Relaxed point defects in In4CeAl3B8O24 (R-3)

Each is one defect in a periodic cell, named by the atoms that it adds and removes. Nearby atoms may have rearranged, and its site needn't be the most stable one. Unless it was free, the lattice is the bulk crystal's, which may come from another functional.

One O vacancy (Al6B16Ce2In8O47, net moment 2 μB), relaxed in HSE06:
79
Lattice="4.7018 8.1437 0 4.7018 -8.1437 0 0 10.8583 -10.258" pbc="T T T"
O 4.101 6.531 -9.192
O 6.44 8.434 -9.247
O 3.738 9.484 -9.077
B 7.187 9.545 -8.986
B 2.384 9.563 -8.958
O 1.761 10.784 -8.953
O 3.904 4.201 -8.925
B 4.682 5.323 -8.942
O 1.691 8.372 -8.852
O 8.552 9.403 -8.922
O 6.494 10.72 -8.821
O 3.892 12.455 -8.784
O 6.061 13.451 -8.85
B 4.69 13.579 -8.767
O 4.099 14.843 -8.758
O 6.045 5.367 -8.722
Al 0.164 8.153 -7.853
Al 7.019 4.015 -7.687
Al 7.034 12.204 -7.708
Ce 4.893 8.016 -7.602
B 4.648 2.634 -6.651
O 5.459 3.729 -6.666
O 2.895 5.566 -6.684
O 5.212 1.358 -6.614
O 3.269 2.764 -6.596
O 3.309 10.944 -6.597
B 2.228 6.742 -6.496
O 0.855 6.887 -6.543
O 5.462 12.091 -6.507
O 7.583 5.394 -6.355
O 7.149 7.75 -6.427
B 4.67 10.972 -6.44
B 6.802 6.482 -6.185
O 2.998 7.848 -6.233
O 5.259 9.775 -6.164
In 4.803 5.573 -5.269
In 4.691 -2.688 -5.136
In 2.369 9.477 -5.14
In 6.993 9.525 -5.069
O 3.646 4.18 -4.224
O 4.074 1.123 -4.071
O 6.461 2.985 -4.102
B 2.322 4.219 -3.901
O 3.894 -1.207 -3.762
B 4.675 -0.078 -3.824
O 8.567 3.995 -3.75
B 7.198 4.095 -3.78
O 1.691 5.429 -3.805
O 6.044 -0.069 -3.687
O 3.889 7.062 -3.651
O 6.075 8.014 -3.666
O 4.152 9.436 -3.671
O 1.693 3.007 -3.648
B 4.698 8.165 -3.613
O 6.489 5.229 -3.499
Al 0.041 2.746 -2.562
Ce 4.685 2.861 -2.635
Al 2.355 6.814 -2.584
Al 2.365 -1.373 -2.53
O 5.516 -1.555 -1.451
O 7.823 2.496 -1.475
O 3.365 5.509 -1.505
O 5.328 -3.95 -1.427
B 4.737 -2.695 -1.448
O 3.363 -2.581 -1.38
O 2.957 0.127 -1.444
O 7.712 0.069 -1.353
O 0.926 1.467 -1.364
B 2.287 1.316 -1.293
B 7.129 1.309 -1.329
B 4.724 5.548 -1.284
O 5.512 6.663 -1.346
O 5.782 1.403 -1.126
O 3.047 2.419 -1.031
O 5.295 4.348 -0.969
In 2.392 -4.098 -0.033
In 0.028 0.022 -0.021
In 4.729 0.019 0
In 2.377 4.067 -0.015
